Relaxed surfaces of Zr3Sc2S5 (P-6m2)

Miller indices refer to the conventional cell with roughly a = 3.5 Å, c = 16.9 Å. A slab's termination, or an adsorbate's site, needn't be the most stable one. Unless it was free, the lattice is the bulk crystal's, which may come from another functional.

A (10-10) slab (20 S, 8 Sc and 12 Zr atoms), relaxed in r2SCAN+rVV10 with the first 15 atoms held:
40
Lattice="3.4829 0 0 0 16.881 0 0 0 26.0596" pbc="T T F"
Zr 0 0 11.522
Zr 0 3.435 11.522
Sc 0 6.81 11.522
Sc 0 10.071 11.522
Zr 0 13.446 11.522
S 1.741 1.716 12.527
S 1.741 5.146 12.527
S 1.741 11.735 12.527
S 1.741 15.165 12.527
S 0 8.44 13.533
Zr 1.741 0 14.538
Zr 1.741 3.435 14.538
Sc 1.741 6.81 14.538
Sc 1.741 10.071 14.538
Zr 1.741 13.446 14.538
S 0 8.44 7.425
Sc 1.741 6.88 8.454
Sc 1.741 10.001 8.454
Zr 1.741 0 8.593
Zr 1.741 3.401 8.642
Zr 1.741 13.48 8.642
S 0 5.163 9.466
S 0 11.718 9.466
S 0 1.702 9.557
S 0 15.179 9.557
S 1.741 8.44 10.483
S 0 1.714 15.512
S 0 5.144 15.529
S 0 11.737 15.529
S 0 15.167 15.512
S 1.741 8.44 16.631
Zr 0 0 17.503
Zr 0 3.422 17.516
Sc 0 6.683 17.535
Sc 0 10.198 17.535
Zr 0 13.459 17.516
S 1.741 1.712 18.489
S 1.741 15.169 18.489
S 1.741 5.15 18.556
S 1.741 11.731 18.556

A (10-11) slab (20 S, 8 Sc and 12 Zr atoms), relaxed in r2SCAN+rVV10 with the first 17 atoms held:
40
Lattice="3.4829 0 0 1.7414 17.1483 0 0 0 26.4069" pbc="T T F"
Zr 1.741 16.087 11.073
S 3.483 10.844 11.158
S 1.741 7.425 11.568
Zr 3.483 2.321 11.678
S 3.483 14.221 11.761
Sc 3.483 5.642 12.271
S 1.741 0.452 12.365
Sc 3.483 8.853 12.845
S 1.741 3.828 12.968
Zr 3.483 12.175 13.438
Zr 3.483 15.557 14.043
S 1.741 10.314 14.127
S 3.483 6.894 14.538
Zr 1.741 1.79 14.647
S 1.741 13.69 14.731
Sc 1.741 5.112 15.24
S 1.741 17.07 15.334
Zr 3.483 13.282 7.709
S 1.741 11.463 8.116
Zr 3.483 16.623 8.19
S 3.483 7.94 8.537
Zr 1.741 2.792 8.831
S 1.741 14.793 8.847
Sc 1.741 6.268 9.3
S 3.483 0.969 9.45
Sc 1.741 9.412 9.698
S 3.483 4.38 9.958
Zr 1.741 12.723 10.441
S 3.483 3.283 15.932
Sc 1.741 8.317 15.866
Zr 1.741 11.671 16.38
Zr 1.741 15.037 16.981
S 3.483 9.769 17.147
Zr 3.483 1.246 17.589
S 1.741 6.3 17.554
S 3.483 13.163 17.652
Sc 3.483 4.446 18.195
S 3.483 16.539 18.258
Sc 3.483 7.816 18.707
S 1.741 2.759 18.918

A (20-21) slab (35 S, 14 Sc and 21 Zr atoms), relaxed in r2SCAN+rVV10 with the first 25 atoms held:
70
Lattice="3.4829 0 0 1.7414 33.8964 0 0 0 25.7779" pbc="T T F"
Zr 1.741 19.967 11.116
S 3.483 11.33 11.353
Sc 1.741 23.328 11.416
S 3.483 14.747 11.659
Sc 1.741 26.577 11.706
S 3.483 18.166 11.964
Zr 1.741 29.938 12.006
S 1.741 7.96 12.062
S 3.483 21.582 12.269
Zr 1.741 33.36 12.312
Zr 3.483 2.885 12.618
Sc 3.483 6.246 12.918
S 3.483 28.144 12.856
Sc 3.483 9.495 13.208
S 3.483 31.561 13.161
S 1.741 1.083 13.466
Zr 3.483 12.856 13.509
S 1.741 24.774 13.564
S 1.741 4.5 13.771
Zr 3.483 16.277 13.814
Zr 3.483 19.699 14.12
S 1.741 11.062 14.358
Sc 3.483 23.06 14.42
S 1.741 14.478 14.663
Sc 3.483 26.309 14.71
S 1.741 25.315 7.48
Zr 3.483 13.469 7.714
Zr 3.483 16.826 7.901
Zr 3.483 20.205 8.238
S 1.741 11.686 8.27
Sc 3.483 23.665 8.368
Sc 3.483 26.777 8.638
S 1.741 15.074 8.723
S 3.483 8.211 8.989
S 1.741 18.43 9.012
Zr 3.483 30.232 9.125
S 1.741 21.873 9.233
Zr 3.483 33.624 9.388
Zr 1.741 3.074 9.739
S 1.741 28.405 9.797
Sc 1.741 6.632 9.919
Sc 1.741 9.776 10.035
S 1.741 31.836 10.195
S 3.483 1.329 10.511
Zr 1.741 13.142 10.477
S 3.483 25.048 10.525
S 3.483 4.783 10.697
Zr 1.741 16.555 10.835
S 1.741 17.895 14.94
Zr 3.483 29.691 14.985
S 3.483 7.681 15.147
S 1.741 21.304 15.262
Zr 3.483 33.095 15.295
Zr 1.741 2.607 15.607
Sc 1.741 5.854 15.89
S 1.741 27.855 15.896
S 1.741 31.29 16.118
Sc 1.741 9.349 16.213
S 3.483 0.813 16.424
Zr 1.741 12.597 16.494
S 3.483 24.458 16.603
S 3.483 4.234 16.778
Zr 1.741 16.015 16.78
Zr 1.741 19.418 17.086
S 3.483 10.783 17.366
Sc 1.741 22.666 17.416
S 3.483 14.218 17.616
Sc 1.741 26.058 17.641
S 3.483 17.632 17.907
S 3.483 21.043 18.276

A (10-12) slab (20 S, 8 Sc and 12 Zr atoms), relaxed in r2SCAN+rVV10 with the first 14 atoms held:
40
Lattice="3.4829 0 0 0 17.9265 0 0 0 26.1996" pbc="T T F"
Zr 1.741 2.22 11.496
S 0 0.263 11.865
Zr 0 12.662 12.025
S 0 7.272 12.234
S 1.741 10.712 12.396
Sc 1.741 5.398 12.632
S 0 3.493 13.019
Zr 0 15.896 13.181
S 1.741 13.942 13.55
Sc 1.741 8.469 13.729
Zr 0 1.205 14.337
S 1.741 17.174 14.705
Zr 1.741 11.647 14.865
S 1.741 6.257 15.074
Zr 0 17.821 7.739
S 1.741 15.942 7.874
Sc 1.741 10.567 8.062
Zr 0 3.139 8.772
S 1.741 1.25 9.092
S 1.741 8.329 9.245
Zr 1.741 13.687 9.243
S 0 11.773 9.565
Sc 0 6.488 9.798
S 1.741 4.532 10.145
Zr 1.741 16.908 10.344
S 0 14.933 10.73
Sc 0 9.517 10.817
S 0 9.654 15.198
Sc 0 4.394 15.462
S 1.741 2.467 15.843
Zr 1.741 14.905 16.008
S 0 12.902 16.417
Sc 0 7.411 16.731
Zr 1.741 0.185 17.156
Zr 0 10.562 17.523
S 0 16.165 17.521
S 0 5.076 17.983
S 1.741 8.742 18.063
Sc 1.741 3.279 18.231
S 0 1.459 18.693

A (20-23) slab (40 S, 16 Sc and 24 Zr atoms), relaxed in r2SCAN+rVV10 with the first 32 atoms held:
80
Lattice="3.4829 0 0 1.7414 34.9536 0 0 0 27.8043" pbc="T T F"
S 3.483 7.632 11.627
S 3.483 0.617 11.829
Zr 3.483 16.306 11.87
Sc 1.741 5.797 12.176
S 1.741 14.387 12.397
Zr 1.741 30.074 12.438
S 3.483 3.93 12.717
Zr 3.483 19.624 12.759
Sc 1.741 8.947 13.021
S 3.483 28.161 12.966
S 1.741 24.719 13.084
S 1.741 17.703 13.286
Zr 1.741 33.392 13.327
Sc 3.483 22.883 13.633
Zr 1.741 12.207 13.894
S 3.483 31.474 13.854
Zr 3.483 1.756 14.216
S 1.741 21.016 14.174
S 3.483 10.294 14.422
S 1.741 6.851 14.541
Sc 3.483 26.033 14.477
S 3.483 34.789 14.742
Zr 1.741 15.525 14.784
Sc 3.483 5.016 15.09
S 3.483 13.606 15.31
Zr 3.483 29.293 15.351
S 1.741 3.149 15.63
Zr 1.741 18.843 15.673
Sc 3.483 8.166 15.934
S 1.741 27.38 15.879
S 3.483 23.938 15.998
S 3.483 16.922 16.199
Zr 1.741 34.844 7.764
S 3.483 32.976 8.055
Zr 1.741 13.797 8.278
Zr 3.483 3.215 8.518
S 3.483 11.948 8.512
S 1.741 8.381 8.626
S 1.741 1.361 8.987
Zr 1.741 17.082 9.044
Sc 3.483 6.668 9.266
S 3.483 15.203 9.543
Zr 3.483 30.879 9.678
S 1.741 4.727 9.757
Sc 3.483 9.756 9.898
Zr 1.741 20.339 9.964
S 1.741 29.031 9.989
S 3.483 25.485 10.105
S 3.483 18.468 10.422
Zr 3.483 34.159 10.428
Sc 1.741 23.751 10.719
Zr 3.483 12.998 10.946
S 1.741 32.24 11
S 3.483 21.82 11.227
Zr 1.741 2.545 11.301
Sc 1.741 26.844 11.393
S 1.741 11.032 11.456
Zr 3.483 32.635 16.228
Sc 1.741 22.109 16.557
Zr 3.483 11.454 16.779
S 1.741 30.674 16.804
Zr 1.741 0.976 17.103
S 3.483 20.225 17.077
S 1.741 9.491 17.365
S 3.483 6.017 17.481
Sc 1.741 25.267 17.495
S 1.741 34.016 17.626
Zr 3.483 14.757 17.667
Sc 1.741 4.118 17.984
Zr 1.741 28.458 18.132
S 1.741 12.832 18.177
S 3.483 2.369 18.555
Zr 3.483 18.055 18.559
Sc 1.741 7.42 18.764
S 3.483 26.667 18.907
S 1.741 23.1 18.972
S 1.741 16.149 19.066
Sc 3.483 21.197 19.423
S 1.741 19.452 20.01
Sc 3.483 24.553 20.216
